Relaxed point defects in SeS3P2Br2Zn8 (P1)

Each is one defect in a periodic cell, named by the atoms that it adds and removes. Nearby atoms may have rearranged, and its site needn't be the most stable one. Unless it was free, the lattice is the bulk crystal's, which may come from another functional.

One P vacancy (Br8P7S12Se4Zn32, charge -2, atomic moments summing to 0.5 μB), relaxed in r2SCAN:
63
Lattice="7.9221 6.7919 -6.461 7.9231 -6.7879 6.4666 7.9186 -6.8001 -6.4738" pbc="T T T"
Zn 14.052 1.085 -10.733
S 17.662 -2.08 -9.745
Br 13.65 -2.409 -9.632
Zn 17.934 -1.917 -7.461
Zn 10.024 4.816 -7.462
Zn 12.083 -5.828 -7.377
Zn 15.613 -5.745 -7.41
Zn 10.009 -2.062 -7.361
Zn 12.141 0.917 -7.404
Zn 13.722 -2.305 -7
Br 9.913 -4.53 -6.59
Se 15.815 -1.081 -6.604
Br 17.831 -4.5 -6.47
Br 9.943 2.282 -6.462
Se 7.967 5.6 -6.499
S 13.841 -4.564 -6.436
Se 7.92 -1.194 -6.409
P 11.857 -1.121 -6.423
Zn 19.535 -7.796 -4.178
Zn 11.397 -7.57 -4.243
Zn 8.211 -6.905 -4.153
Zn 11.546 -1.017 -4.157
Zn 16.119 -0.939 -4.185
Zn 13.887 -4.803 -4.102
Zn 5.991 1.977 -4.087
Zn 15.994 -7.793 -3.999
Zn 8.146 -0.996 -3.944
Zn 17.762 -4.555 -3.765
Zn 9.816 2.413 -3.701
S 17.856 -2.261 -3.305
S 11.849 1.204 -3.288
Br 13.837 -9.126 -3.233
S 17.803 -9.035 -3.212
S 11.891 -5.568 -3.154
P 15.825 -5.649 -3.218
S 19.772 -5.644 -3.243
S 9.865 -2.392 -3.207
Br 5.94 -2.285 -3.187
Br 13.825 -2.263 -3.229
S 3.976 1.112 -3.231
P 7.95 1.167 -3.208
Zn 9.478 -4.921 -3.068
Zn 7.941 -5.533 -1.272
Zn 12.182 0.98 -0.971
Zn 12.228 -5.868 -0.876
Zn 15.669 -5.748 -0.934
Zn 10.036 -1.99 -0.937
Zn 13.77 -9.161 -0.526
Zn 5.802 -2.306 -0.542
Zn 13.773 -2.272 -0.478
S 5.985 -4.58 -0.123
S 13.907 -11.408 -0.025
P 11.911 -7.948 -0.006
S 13.923 -4.546 0.041
Se 7.923 -1.193 0.033
P 3.946 -1.103 0.013
P 11.893 -1.066 0.004
Br 10.207 -4.407 0.216
Zn 5.993 -4.84 2.217
Zn 11.732 -7.819 2.272
Zn 9.887 -4.521 2.755
P 7.926 -5.646 3.137
Zn 7.703 -5.794 5.396

One Zn vacancy (Br8P8S12Se4Zn31, charge -2), relaxed in r2SCAN:
63
Lattice="7.9221 6.7919 -6.461 7.9231 -6.7879 6.4666 7.9186 -6.8001 -6.4738" pbc="T T T"
Zn 16.124 -0.786 -10.469
Br 13.786 -2.309 -9.666
S 17.866 -2.204 -9.705
Zn 12.013 -5.818 -7.379
Zn 15.569 -5.776 -7.427
Zn 10.006 -2.097 -7.369
Zn 17.947 -1.976 -7.395
Zn 12.123 0.923 -7.398
Zn 10 4.788 -7.36
Zn 13.708 -2.341 -6.945
Br 9.902 -4.538 -6.544
Br 17.83 -4.518 -6.461
Se 15.821 -1.202 -6.47
Br 9.908 2.262 -6.45
S 13.813 -4.6 -6.447
Se 7.924 -1.195 -6.428
P 11.854 -1.121 -6.446
Se 7.912 5.616 -6.435
Zn 19.576 -7.778 -4.198
Zn 11.64 -7.63 -4.191
Zn 11.535 -0.948 -4.174
Zn 6.053 -5.003 -4.112
Zn 13.882 -4.93 -4.102
Zn 5.972 1.983 -4.139
Zn 16.089 -7.768 -4.031
Zn 16.058 -0.98 -4.041
Zn 8.262 -0.94 -3.974
Zn 17.78 -4.505 -3.741
Zn 9.826 2.325 -3.693
S 19.786 -5.624 -3.252
P 8.082 -5.461 -3.287
S 9.938 -2.28 -3.264
Br 13.871 -9.097 -3.212
S 17.861 -9.053 -3.239
S 11.903 -5.594 -3.226
P 15.872 -5.641 -3.235
Br 13.863 -2.273 -3.203
Br 5.883 -2.24 -3.192
S 17.866 -2.233 -3.22
P 7.903 1.185 -3.217
S 11.869 1.219 -3.247
Zn 7.618 -5.792 -1.12
Zn 15.669 -12.515 -0.99
Zn 12.174 -5.894 -0.996
Zn 15.618 -5.771 -0.968
Zn 10.032 -1.992 -1.026
Zn 12.15 0.937 -0.935
Zn 13.755 -9.133 -0.482
Zn 5.805 -2.302 -0.549
Zn 13.743 -2.306 -0.533
S 13.855 -11.393 0.002
P 11.897 -7.918 0.025
S 5.908 -4.568 -0.018
S 13.86 -4.569 0.002
Br 9.946 -4.521 0.024
Se 7.928 -1.205 0.015
P 3.951 -1.109 0.016
P 11.871 -1.119 0.002
Zn 11.699 -7.756 2.299
Zn 5.986 -4.821 2.305
Zn 9.831 -4.521 2.618
P 7.917 -5.645 3.204
S 11.866 -5.599 3.214

One interstitial Br atom (Br9P8S12Se4Zn32, charge +1), loosely relaxed in r2SCAN:
65
Lattice="7.9221 6.7919 -6.461 7.9231 -6.7879 6.4666 7.9186 -6.8001 -6.4738" pbc="T T T"
Zn 16.06 -1.098 -10.326
S 17.94 -2.252 -9.664
Br 13.824 -2.302 -9.644
S 11.827 1.187 -9.642
Zn 12.168 -5.76 -7.362
Zn 15.685 -5.754 -7.422
Zn 19.943 -5.828 -7.384
Zn 10.13 -1.988 -7.401
Zn 18.005 -2.048 -7.363
Zn 10.044 4.848 -7.386
Zn 12.115 1.036 -7.34
Zn 13.751 -2.312 -6.979
Se 15.878 -1.177 -6.551
S 13.962 -4.551 -6.464
Se 8.005 -1.237 -6.461
P 11.957 -1.029 -6.454
Br 17.82 -4.526 -6.43
Br 9.95 2.292 -6.434
Se 7.896 5.303 -6.298
Br 10.506 -4.224 -6.066
Zn 11.667 -7.717 -4.205
Zn 19.601 -7.722 -4.179
Zn 13.933 -4.855 -4.155
Zn 11.687 -0.945 -4.194
Zn 16.07 -1.095 -4.122
Zn 8.242 -0.936 -4.051
Zn 6.01 1.92 -4.135
Zn 16.135 -7.749 -4.005
Zn 5.869 -4.692 -3.961
Zn 17.752 -4.498 -3.699
Zn 9.858 2.291 -3.745
Zn 9.913 -4.493 -3.629
P 7.916 -5.639 -3.379
S 17.914 -9.057 -3.259
Br 13.889 -9.128 -3.194
S 11.938 -5.635 -3.188
P 15.849 -5.641 -3.199
Br 13.887 -2.263 -3.199
Br 5.947 -2.232 -3.18
S 9.984 -2.197 -3.183
S 17.863 -2.212 -3.215
P 7.95 1.158 -3.22
S 11.892 1.205 -3.226
Zn 7.664 -5.748 -1.077
Zn 12.187 -5.927 -0.912
Zn 15.663 -5.772 -0.934
Zn 10.023 -1.918 -0.902
Zn 13.817 -9.065 -0.501
Zn 13.663 -2.412 -0.532
Zn 5.827 -2.237 -0.521
Br 9.982 -4.497 -0.212
S 5.966 -4.495 -0.067
S 13.862 -4.632 0.015
P 11.911 -1.092 0.029
P 3.969 -1.041 0.003
P 11.918 -7.945 0.056
Se 7.937 -1.176 0.054
Zn 15.203 -12.835 0.249
S 13.597 -11.287 0.164
Zn 11.671 -7.71 2.305
Zn 5.891 -4.727 2.266
Zn 10.007 -4.432 2.338
P 7.981 -5.623 2.666
S 11.887 -5.568 3.221
Br 8.599 -5.165 4.787

One interstitial Br atom (Br9P8S12Se4Zn32, charge -1), loosely relaxed in r2SCAN:
65
Lattice="7.9221 6.7919 -6.461 7.9231 -6.7879 6.4666 7.9186 -6.8001 -6.4738" pbc="T T T"
Zn 16.147 -1.049 -10.545
S 17.931 -2.306 -9.784
Br 13.86 -2.353 -9.712
Zn 17.889 -1.99 -7.5
Zn 15.687 -5.72 -7.354
Zn 12.149 0.959 -7.403
Zn 10.074 4.773 -7.44
Zn 9.993 -2.031 -7.278
Zn 13.732 -2.326 -7.051
Br 9.923 -4.562 -6.481
S 13.854 -4.562 -6.475
Se 15.811 -1.206 -6.506
P 11.912 -1.104 -6.501
Se 7.963 5.557 -6.483
Br 17.896 -4.459 -6.428
Br 9.942 2.257 -6.429
Se 7.907 -1.218 -6.306
Zn 11.749 -7.787 -4.241
Zn 19.532 -7.827 -4.186
Zn 5.992 -5.006 -4.219
Zn 13.969 -4.843 -4.158
Zn 11.912 -0.899 -4.245
Zn 15.967 -0.971 -4.075
Zn 6.015 1.877 -4.108
Br 5.086 -2.602 -3.963
Zn 8.434 -1.017 -3.892
Zn 9.862 -4.496 -3.783
Zn 16.1 -7.692 -3.735
Zn 17.805 -4.518 -3.716
Zn 9.86 2.224 -3.743
P 7.965 -5.743 -3.288
S 11.913 -5.608 -3.35
S 10.354 -2.248 -3.294
S 17.704 -2.222 -3.253
Br 13.843 -9.057 -3.193
S 19.785 -5.718 -3.249
Br 13.914 -2.289 -3.196
P 7.957 1.102 -3.163
S 11.915 1.198 -3.217
S 17.864 -9.067 -3.125
P 15.854 -5.547 -3.076
Br 7.511 -2.704 -2.236
Zn 7.671 -5.741 -1.004
Zn 12.108 -5.744 -1.047
Zn 9.93 -2.021 -0.934
Zn 4.232 0.925 -0.936
Zn 12.116 0.883 -0.906
Zn 15.621 -5.752 -0.823
Zn 13.752 -2.313 -0.462
Zn 6.018 -2.247 -0.342
S 13.869 -11.452 -0.078
Zn 13.623 -9.106 -0.079
P 11.76 -7.767 -0.147
P 4.039 -1.159 -0.053
S 13.819 -4.572 0.049
Br 9.89 -4.508 0.017
P 11.849 -1.176 0.02
S 5.919 -4.591 0.069
Se 8.05 -0.973 0.37
Zn 11.322 -7.61 2.101
Zn 6.004 -4.763 2.377
Zn 9.854 -4.497 2.734
P 7.94 -5.639 3.197
S 11.868 -5.609 3.22
Zn 7.712 -5.801 5.448

One interstitial S atom (Br8P8S13Se4Zn32, charge -2), relaxed in r2SCAN:
65
Lattice="7.9221 6.7919 -6.461 7.9231 -6.7879 6.4666 7.9186 -6.8001 -6.4738" pbc="T T T"
Zn 16.113 -1.031 -10.563
S 17.908 -2.3 -9.797
Br 13.845 -2.354 -9.749
Zn 17.898 -1.982 -7.503
Zn 12.189 0.978 -7.474
Zn 10.076 4.791 -7.434
Zn 15.647 -5.703 -7.346
Zn 9.977 -2.017 -7.248
Zn 13.76 -2.308 -7.072
P 11.932 -1.076 -6.587
Br 9.912 -4.591 -6.52
Se 15.825 -1.147 -6.543
S 13.82 -4.531 -6.447
Br 17.876 -4.439 -6.429
Br 9.945 2.258 -6.406
Se 7.904 -1.229 -6.247
Zn 11.762 -7.819 -4.274
Zn 19.457 -7.812 -4.253
Zn 11.921 -0.861 -4.341
Zn 6 -4.874 -4.191
Zn 13.957 -4.857 -4.124
Zn 15.999 -0.957 -4.108
Zn 6.015 1.864 -4.078
Zn 9.861 -4.466 -3.787
Zn 16.09 -7.636 -3.662
Zn 17.787 -4.499 -3.699
Br 5.269 -2.488 -3.701
Zn 8.324 -1.183 -3.689
Zn 9.84 2.209 -3.729
S 10.442 -2.269 -3.435
P 7.961 -5.714 -3.321
S 11.907 -5.661 -3.326
S 19.778 -5.691 -3.316
S 17.737 -2.206 -3.263
Br 13.938 -2.261 -3.221
P 7.954 1.055 -3.154
S 11.914 1.199 -3.232
Br 13.84 -9.085 -3.133
S 17.844 -9.059 -3.108
P 15.846 -5.497 -2.991
S 7.788 -2.724 -2.06
Zn 12.125 -5.82 -1.013
Zn 7.688 -5.603 -1.04
Zn 9.736 -2.067 -1.002
Zn 4.235 0.901 -0.923
Zn 12.069 0.85 -0.919
Zn 15.626 -5.751 -0.743
Zn 6.119 -2.215 -0.597
Zn 13.667 -2.323 -0.487
Zn 13.696 -9.132 -0.308
S 13.82 -11.458 -0.064
P 11.813 -7.86 -0.113
P 4.091 -1.207 -0.079
P 11.712 -1.23 -0.055
S 5.897 -4.562 0.047
Se 15.841 -1.257 -0.037
Br 9.942 -4.638 0.094
S 13.792 -4.576 0.078
Se 7.961 -0.856 0.485
Zn 11.438 -7.676 2.136
Zn 5.999 -4.796 2.333
Zn 9.842 -4.501 2.739
P 7.923 -5.641 3.209
S 11.858 -5.616 3.233
Zn 7.677 -5.811 5.462

One interstitial S atom (Br8P8S13Se4Zn32, charge -1, atomic moments summing to 0.7 μB), relaxed in r2SCAN:
65
Lattice="7.9221 6.7919 -6.461 7.9231 -6.7879 6.4666 7.9186 -6.8001 -6.4738" pbc="T T T"
Zn 16.105 -0.95 -10.528
S 17.881 -2.267 -9.791
Br 13.862 -2.331 -9.742
Zn 17.903 -1.977 -7.498
Zn 12.138 0.968 -7.46
Zn 15.658 -5.615 -7.393
Zn 10.053 4.789 -7.434
Zn 9.982 -2.038 -7.256
Zn 13.75 -2.304 -7.076
P 11.919 -1.089 -6.56
Br 9.916 -4.584 -6.491
S 13.82 -4.53 -6.462
Se 15.826 -1.17 -6.525
Br 9.92 2.261 -6.455
Se 7.931 5.561 -6.466
Br 17.872 -4.441 -6.445
Se 7.91 -1.24 -6.258
Zn 11.722 -7.796 -4.255
Zn 11.897 -0.864 -4.311
Zn 19.504 -7.822 -4.214
Zn 5.963 -4.876 -4.204
Zn 13.939 -4.849 -4.143
Zn 16.005 -0.97 -4.093
Zn 6.016 1.87 -4.131
Zn 9.887 -4.475 -3.785
Zn 9.833 2.244 -3.763
Zn 16.096 -7.771 -3.721
Zn 17.774 -4.522 -3.73
Br 5.341 -2.476 -3.671
Zn 8.309 -1.136 -3.687
S 10.395 -2.259 -3.383
S 19.77 -5.69 -3.304
P 7.938 -5.615 -3.272
S 11.904 -5.647 -3.316
S 17.743 -2.237 -3.262
Br 13.846 -9.081 -3.16
Br 13.932 -2.289 -3.219
P 7.951 1.093 -3.187
S 11.892 1.21 -3.23
S 17.872 -9.095 -3.122
P 15.842 -5.599 -3.107
S 7.769 -2.587 -1.893
Zn 12.125 -5.821 -1.003
Zn 7.674 -5.67 -0.989
Zn 9.904 -2.099 -1.003
Zn 4.234 0.916 -0.94
Zn 12.069 0.865 -0.921
Zn 15.623 -5.805 -0.833
Zn 5.98 -2.278 -0.512
Zn 13.716 -2.322 -0.49
Zn 13.699 -9.133 -0.313
S 13.822 -11.454 -0.067
P 11.818 -7.865 -0.108
P 4.038 -1.17 -0.056
S 13.827 -4.583 0.024
P 11.786 -1.208 -0.014
S 5.88 -4.599 0.063
Br 9.948 -4.611 0.082
Se 7.988 -0.854 0.366
Zn 11.451 -7.71 2.142
Zn 5.992 -4.806 2.356
Zn 9.856 -4.54 2.737
P 7.924 -5.652 3.213
S 11.879 -5.636 3.213
Zn 7.685 -5.804 5.466

One interstitial Se atom (Br8P8S12Se5Zn32, charge -2), loosely relaxed in r2SCAN:
65
Lattice="7.9221 6.7919 -6.461 7.9231 -6.7879 6.4666 7.9186 -6.8001 -6.4738" pbc="T T T"
Zn 15.973 -0.839 -10.41
Br 13.831 -2.258 -9.673
S 17.739 -2.128 -9.646
S 11.839 1.324 -9.619
Zn 9.894 4.748 -7.369
Zn 17.868 -1.986 -7.328
Zn 12.125 0.909 -7.34
Zn 10.049 -2.058 -7.203
S 13.72 -4.813 -6.644
Zn 13.769 -2.422 -6.517
Se 15.833 -1.01 -6.475
Br 9.804 2.242 -6.497
Br 9.958 -4.528 -6.428
Br 17.632 -4.444 -6.4
Se 7.888 -1.241 -6.407
P 11.905 -1.104 -6.308
Se 7.888 5.61 -6.317
Zn 13.915 -5.377 -4.338
Zn 11.528 -7.741 -4.204
Br 14.588 -3.086 -4.173
Zn 5.977 2.016 -4.169
Zn 5.93 -4.755 -4.142
Zn 16.219 -7.991 -4.02
Zn 19.551 -7.604 -4.019
Zn 8.245 -0.93 -4.021
Zn 15.981 -0.776 -3.97
Zn 11.807 -0.748 -4.024
Zn 17.597 -4.489 -3.756
Zn 9.862 -4.43 -3.807
Zn 9.698 2.449 -3.763
S 11.838 -5.638 -3.25
P 7.891 1.175 -3.251
S 11.723 1.548 -3.272
Br 13.798 -9.014 -3.201
P 15.868 -5.926 -3.227
P 7.895 -5.473 -3.245
Br 5.889 -2.212 -3.195
S 10.017 -2.173 -3.198
S 17.792 -2.194 -3.218
S 18.016 -9.043 -3.057
Se 13.687 -0.855 -2.468
Zn 12.303 0.753 -1.098
Zn 15.546 -5.811 -0.976
Zn 7.674 -5.631 -0.995
Zn 4.071 0.812 -1.038
Zn 7.706 0.993 -0.982
Zn 12.104 -5.87 -0.924
Zn 10.013 -2 -0.886
Zn 13.714 -9.156 -0.529
Zn 5.75 -2.314 -0.518
Zn 13.593 -2.232 -0.455
S 13.782 -11.375 0.012
P 11.871 -7.94 -0.01
S 5.888 -4.541 0.025
Br 9.949 -4.508 -0.016
S 13.811 -4.536 -0.045
Se 7.881 -1.262 0.027
P 3.856 -1.189 0.012
P 11.727 -1.04 0.227
Zn 11.61 -7.803 2.249
Zn 5.963 -4.744 2.371
Zn 9.98 -4.416 2.722
S 11.884 -5.653 3.138
P 8.021 -5.384 3.203
Zn 7.43 -5.908 5.353

One interstitial Se atom (Br8P8S12Se5Zn32, charge -1, atomic moments summing to 0.7 μB), loosely relaxed in r2SCAN:
65
Lattice="7.9221 6.7919 -6.461 7.9231 -6.7879 6.4666 7.9186 -6.8001 -6.4738" pbc="T T T"
Zn 16.002 -0.855 -10.43
Br 13.816 -2.247 -9.658
S 17.786 -2.133 -9.7
S 11.872 1.265 -9.629
Zn 15.611 -5.771 -7.444
Zn 17.951 -2.016 -7.399
Zn 9.933 4.761 -7.384
Zn 12.136 0.916 -7.333
Zn 10.062 -2.061 -7.242
S 13.76 -4.703 -6.565
Se 15.901 -1.035 -6.6
Br 9.922 -4.537 -6.456
Zn 13.797 -2.343 -6.518
Br 9.841 2.255 -6.502
Br 17.69 -4.456 -6.419
Se 7.916 -1.221 -6.432
P 11.894 -1.095 -6.296
Se 7.881 5.534 -6.333
Zn 13.949 -5.214 -4.282
Zn 11.575 -7.708 -4.217
Zn 5.939 -4.777 -4.182
Zn 16.275 -0.863 -4.178
Zn 5.94 2.01 -4.126
Zn 16.181 -7.923 -4.015
Zn 19.585 -7.68 -3.982
Br 14.637 -2.823 -4.024
Zn 8.157 -0.921 -4.029
Zn 11.64 -0.762 -4.025
Zn 9.856 -4.435 -3.816
Zn 9.674 2.448 -3.806
Zn 17.693 -4.506 -3.747
S 11.864 -5.589 -3.262
P 7.897 -5.492 -3.28
S 11.694 1.535 -3.271
Br 13.841 -9.056 -3.226
P 15.888 -5.836 -3.225
Br 5.928 -2.236 -3.198
S 9.909 -2.183 -3.2
S 17.953 -2.225 -3.239
P 7.869 1.191 -3.239
S 17.946 -9.09 -3.104
Se 13.341 -1.013 -2.276
Zn 15.576 -5.781 -0.967
Zn 7.686 -5.603 -1.027
Zn 4.093 0.902 -0.982
Zn 12.116 0.887 -1.018
Zn 12.088 -5.878 -0.946
Zn 9.97 -2.008 -0.898
Zn 13.761 -9.14 -0.566
Zn 5.758 -2.294 -0.495
Zn 13.57 -2.328 -0.286
S 13.778 -11.387 -0.033
P 11.909 -7.945 -0.019
S 13.794 -4.589 0.001
S 5.901 -4.535 0.013
Br 9.931 -4.51 -0.004
Se 7.874 -1.217 0.034
P 3.88 -1.135 0.002
P 11.686 -1.036 0.224
Zn 11.747 -7.782 2.252
Zn 5.923 -4.806 2.345
Zn 9.858 -4.501 2.753
P 7.919 -5.601 3.183
S 11.853 -5.631 3.179
Zn 7.395 -6.007 5.367

One interstitial P atom (Br8P9S12Se4Zn32, charge +1), loosely relaxed in r2SCAN:
65
Lattice="7.9221 6.7919 -6.461 7.9231 -6.7879 6.4666 7.9186 -6.8001 -6.4738" pbc="T T T"
Zn 15.868 -1.362 -10.4
S 17.871 -2.321 -9.756
Br 13.561 -2.647 -9.747
P 15.093 -0.007 -8.677
Zn 12.878 0.592 -7.714
Zn 17.974 -2.097 -7.469
Zn 20.066 -5.784 -7.393
Zn 10.08 -1.938 -7.428
Zn 9.894 4.68 -7.36
Zn 13.774 -2.485 -6.964
Se 15.864 -1.112 -6.758
S 13.892 -4.717 -6.488
Br 17.794 -4.569 -6.492
P 11.995 -1.139 -6.518
Br 9.868 2.253 -6.492
Br 9.909 -4.496 -6.425
Se 7.846 5.63 -6.345
Zn 11.776 -0.871 -4.27
Zn 11.597 -7.764 -4.226
Zn 19.546 -7.754 -4.241
Zn 13.956 -4.921 -4.176
Zn 5.965 1.803 -4.222
Zn 16.06 -7.842 -4.052
Zn 5.978 -4.622 -4.144
Zn 8.267 -0.952 -4.129
Zn 9.854 2.224 -3.868
Zn 17.796 -4.574 -3.756
Zn 10.039 -4.492 -3.814
Zn 16.013 -0.95 -3.814
S 17.862 -9.045 -3.251
S 11.929 -5.661 -3.255
P 15.881 -5.707 -3.282
S 19.865 -5.608 -3.326
Br 13.891 -2.307 -3.27
S 17.783 -2.288 -3.25
S 10.064 -2.191 -3.331
P 7.937 1.112 -3.286
Br 13.804 -9.044 -3.229
Br 5.784 -2.153 -3.219
S 11.894 1.214 -3.239
P 7.972 -4.921 -2.877
Zn 10.111 -1.896 -1.053
Zn 15.687 -5.738 -1.003
Zn 4.164 0.974 -0.984
Zn 7.728 0.952 -1.037
Zn 15.643 -12.519 -0.94
Zn 12.158 -5.925 -0.943
Zn 7.819 -3.895 -0.833
Zn 13.762 -9.081 -0.527
Zn 13.71 -2.351 -0.484
Zn 5.528 -2.24 -0.524
S 13.861 -4.619 -0.064
S 13.89 -11.326 0.008
P 11.857 -7.965 -0.009
Se 15.878 -7.987 -0.041
Se 7.889 -1.366 -0.044
P 11.908 -1.056 -0.025
P 3.754 -1.016 -0.014
Br 10.082 -4.466 0.11
S 5.803 -4.439 0.094
Zn 11.568 -7.795 2.251
Zn 5.974 -4.749 2.381
Zn 9.882 -4.52 2.745
S 11.847 -5.688 3.185
P 7.917 -5.581 3.252

One interstitial P atom (Br8P9S12Se4Zn32, charge +3), loosely relaxed in r2SCAN:
65
Lattice="7.9221 6.7919 -6.461 7.9231 -6.7879 6.4666 7.9186 -6.8001 -6.4738" pbc="T T T"
Br 13.803 -2.277 -9.704
S 17.878 -2.289 -9.668
Zn 15.965 -1.073 -9.168
Zn 10.014 -1.827 -7.475
Zn 10.074 4.742 -7.48
Zn 18.156 -2.174 -7.356
Zn 12.126 0.93 -7.442
Zn 13.655 -2.376 -7.005
Br 9.801 -4.614 -6.576
Se 15.872 -1.269 -6.635
S 13.819 -4.587 -6.482
Br 17.823 -4.552 -6.479
Se 7.941 -1.173 -6.48
P 11.884 -1.104 -6.461
Br 9.902 2.309 -6.485
P 9.091 -6.609 -5.135
Zn 11.473 -7.654 -4.318
Zn 5.884 -4.787 -4.311
Zn 19.562 -7.73 -4.208
Zn 13.949 -4.853 -4.185
Zn 11.64 -0.918 -4.211
Zn 5.981 1.94 -4.173
Zn 8.116 -0.96 -4.063
Zn 16.047 -7.764 -4.042
Zn 16.075 -1.068 -3.934
Zn 17.779 -4.558 -3.799
Zn 9.78 2.259 -3.801
P 7.959 -5.683 -3.614
Br 13.846 -9.071 -3.263
S 17.86 -9.025 -3.267
S 19.829 -5.605 -3.284
Zn 9.94 -4.424 -3.298
Br 5.973 -2.38 -3.283
S 17.897 -2.271 -3.31
S 11.827 1.212 -3.284
S 11.909 -5.602 -3.241
P 15.858 -5.641 -3.249
Br 13.88 -2.256 -3.221
S 9.929 -2.173 -3.211
P 7.884 1.145 -3.249
Zn 12.219 -5.901 -0.958
Zn 15.693 -5.723 -0.984
Zn 4.225 0.91 -0.96
Zn 7.652 1.044 -0.996
Zn 12.052 1.001 -0.988
Zn 9.972 -1.858 -0.922
Zn 13.802 -9.059 -0.639
Zn 13.477 -2.44 -0.594
Zn 5.869 -2.288 -0.607
S 13.821 -11.327 -0.153
S 5.877 -4.532 -0.078
Br 9.925 -4.498 -0.125
P 3.99 -1.154 -0.06
Se 15.849 -1.031 -0.136
P 11.967 -7.907 0.025
S 13.89 -4.567 -0.02
Se 7.895 -1.156 0.017
P 11.861 -1.034 0.003
Zn 7.779 -5.71 0.308
Zn 11.698 -7.738 2.269
Zn 5.816 -4.653 2.279
Zn 9.92 -4.479 2.744
P 7.9 -5.604 2.895
S 11.882 -5.605 3.204
Zn 7.508 -5.645 5.148

One interstitial P atom (Br8P9S12Se4Zn32, charge -1), loosely relaxed in r2SCAN:
65
Lattice="7.9221 6.7919 -6.461 7.9231 -6.7879 6.4666 7.9186 -6.8001 -6.4738" pbc="T T T"
Zn 15.711 -1.429 -10.494
S 17.742 -2.238 -9.728
Br 13.566 -2.536 -9.611
Zn 15.715 -5.744 -7.472
Zn 10.09 -1.795 -7.503
Zn 17.904 -2.035 -7.44
Zn 9.997 4.773 -7.426
Zn 12.202 1.048 -7.328
Br 10.523 -4.237 -7.047
Zn 13.756 -2.328 -6.9
S 13.967 -4.597 -6.498
Br 17.839 -4.56 -6.469
Se 7.935 -1.26 -6.481
P 11.949 -1.018 -6.457
Br 9.966 2.228 -6.46
Se 15.868 -1.176 -6.388
P 8.946 -5.609 -4.823
Zn 10.759 -7.166 -4.531
Zn 19.555 -7.73 -4.219
Zn 13.967 -4.875 -4.192
Zn 5.744 -4.841 -4.174
Zn 11.718 -0.797 -4.203
Zn 6.007 1.884 -4.21
Zn 8.112 -0.946 -4.081
Zn 16.017 -7.791 -4.045
Zn 16.117 -0.893 -3.952
Zn 10.265 -4.096 -3.852
Zn 9.877 2.31 -3.782
Zn 17.713 -4.516 -3.744
Br 13.905 -9.099 -3.252
S 17.841 -9.004 -3.317
P 7.461 -6.06 -3.301
Br 13.824 -2.268 -3.274
S 17.877 -2.269 -3.268
P 7.953 1.17 -3.272
P 15.846 -5.671 -3.229
S 19.67 -5.624 -3.177
S 11.997 -5.523 -3.23
Br 5.958 -2.357 -3.219
S 9.989 -1.993 -3.177
S 11.941 1.299 -3.249
Zn 4.395 0.852 -1.06
Zn 12.102 -5.918 -0.967
Zn 7.77 -5.766 -1.031
Zn 15.603 -5.808 -0.976
Zn 12.115 0.919 -0.964
Zn 9.99 -2.022 -0.839
Zn 13.749 -9.157 -0.65
Zn 13.63 -2.442 -0.641
Zn 15.714 -12.61 -0.497
Zn 5.763 -2.32 -0.313
Br 9.875 -4.553 -0.181
P 11.881 -7.992 -0.087
S 13.734 -11.369 0.01
S 13.814 -4.664 -0.039
Se 15.726 -1.514 -0.01
Se 7.889 -1.178 -0.001
P 3.897 -1.089 0.017
P 11.889 -1.129 0
S 6.053 -4.563 0.076
Zn 11.698 -7.879 2.177
Zn 6.165 -4.78 2.455
S 11.95 -5.765 3.096
Zn 9.909 -4.559 3.198
P 7.957 -5.687 3.575

One interstitial P atom (Br8P9S12Se4Zn32, charge -3), loosely relaxed in r2SCAN:
65
Lattice="7.9221 6.7919 -6.461 7.9231 -6.7879 6.4666 7.9186 -6.8001 -6.4738" pbc="T T T"
Zn 16.5 -0.768 -10.548
S 17.901 -2.396 -9.656
Br 13.715 -2.162 -9.658
Zn 15.489 -5.706 -7.489
Zn 12.144 0.944 -7.474
Zn 17.915 -2.118 -7.358
Zn 9.994 -2.002 -7.397
Zn 12.055 -5.85 -7.333
Zn 9.9 4.813 -7.344
Zn 13.615 -2.319 -6.91
Br 9.927 -4.485 -6.558
S 13.785 -4.572 -6.47
Br 17.786 -4.597 -6.478
Se 15.819 -1.234 -6.484
Br 9.897 2.233 -6.47
P 11.801 -1.033 -6.449
Se 7.926 5.584 -6.274
Zn 11.788 -8.173 -4.251
Zn 19.603 -7.715 -4.225
Zn 6.16 -4.919 -4.206
Zn 7.784 -0.677 -4.157
Zn 5.874 2.216 -4.18
Zn 11.502 -1.177 -4.144
Zn 16.328 -0.855 -4.121
Zn 16.036 -7.633 -3.999
Zn 13.735 -4.737 -4.046
Zn 17.8 -4.482 -3.781
Zn 9.859 2.158 -3.759
Zn 10.081 -4.309 -3.492
P 12.091 -3.28 -3.435
S 17.845 -8.901 -3.261
S 19.884 -5.557 -3.328
P 15.81 -5.486 -3.289
S 11.899 1.096 -3.312
P 7.77 1.387 -3.266
Br 13.986 -9.322 -3.202
P 8.131 -5.526 -3.2
Br 5.843 -2.326 -3.23
S 17.944 -2.239 -3.197
S 9.378 -1.855 -3.193
S 3.967 1.217 -3.229
S 12.156 -6.317 -3.142
Br 14.461 -1.526 -2.737
Zn 12.717 -2.871 -1.278
Zn 12.324 0.754 -1.065
Zn 15.545 -5.676 -1.044
Zn 9.816 -1.582 -1.008
Zn 12.328 -6.204 -0.926
Zn 7.816 -5.753 -0.949
Zn 5.777 -2.387 -0.594
Zn 13.727 -9.243 -0.52
S 13.957 -11.496 -0.068
Se 15.75 -7.938 -0.081
P 3.934 -1.199 -0.052
S 5.966 -4.62 -0.034
S 13.748 -4.592 -0.036
Br 9.93 -4.528 0.005
P 11.798 -1.172 -0.014
P 11.856 -8.129 0.13
Se 7.736 -1.1 0.079
Zn 6.07 -4.988 2.304
Zn 11.707 -7.737 2.362
Zn 9.95 -4.341 2.601
P 8.128 -5.528 3.156
Zn 7.848 -5.918 5.411
